Relaxed point defects in LiSc5Al2 (P4/mmm)

Each is one defect in a periodic cell, named by the atoms that it adds and removes. Nearby atoms may have rearranged, and its site needn't be the most stable one. Unless it was free, the lattice is the bulk crystal's, which may come from another functional.

One interstitial N atom (Al4Li2NSc10, net moment 2.2 μB), relaxed in r2SCAN with the lattice free:
17
Lattice="0 6.3105 0 6.3105 6.3105 0 0 6.3105 -8.5005" pbc="T T T"
Sc 3.144 9.461 -8.464
Al 3.144 12.617 -8.499
Al 6.299 15.772 -8.499
Sc 1.527 7.845 -6.378
Sc 1.527 11.078 -6.378
Sc 4.76 11.078 -6.378
Sc 4.76 14.155 -6.378
Al 3.144 6.306 -4.257
Sc 3.144 9.461 -4.291
Al 6.299 9.461 -4.257
Li 6.299 12.617 -4.21
Sc 1.588 4.706 -2.127
Sc 1.588 7.906 -2.127
Sc 4.699 7.906 -2.127
N 3.144 9.461 -2.127
Sc 4.699 11.017 -2.127
Li 6.299 12.617 -0.043
